Relaxed crystal structures

Li5Sr2Pd5 (Pmmm), relaxed in r2SCAN:
{"group": "Pmmm", "cell": {"a": 4.034, "b": 5.606, "c": 9.562}, "sites": [["Li", "1a", 0, 0, 0], ["Li", "2s", 0.5, 0, 0.1848], ["Li", "2t", 0.5, 0.5, 0.334], ["Sr", "1d", 0.5, 0, 0.5], ["Sr", "1f", 0.5, 0.5, 0], ["Pd", "1g", 0, 0.5, 0.5], ["Pd", "4u", 0, 0.251, 0.2471]]}

Li5Sr2Pd5 (Pmmm), relaxed in MS2:
{"group": "Pmmm", "cell": {"a": 4.048, "b": 5.564, "c": 9.506}, "sites": [["Li", "1a", 0, 0, 0], ["Li", "2s", 0.5, 0, 0.1831], ["Li", "2t", 0.5, 0.5, 0.3346], ["Sr", "1d", 0.5, 0, 0.5], ["Sr", "1f", 0.5, 0.5, 0], ["Pd", "1g", 0, 0.5, 0.5], ["Pd", "4u", 0, 0.2507, 0.248]]}
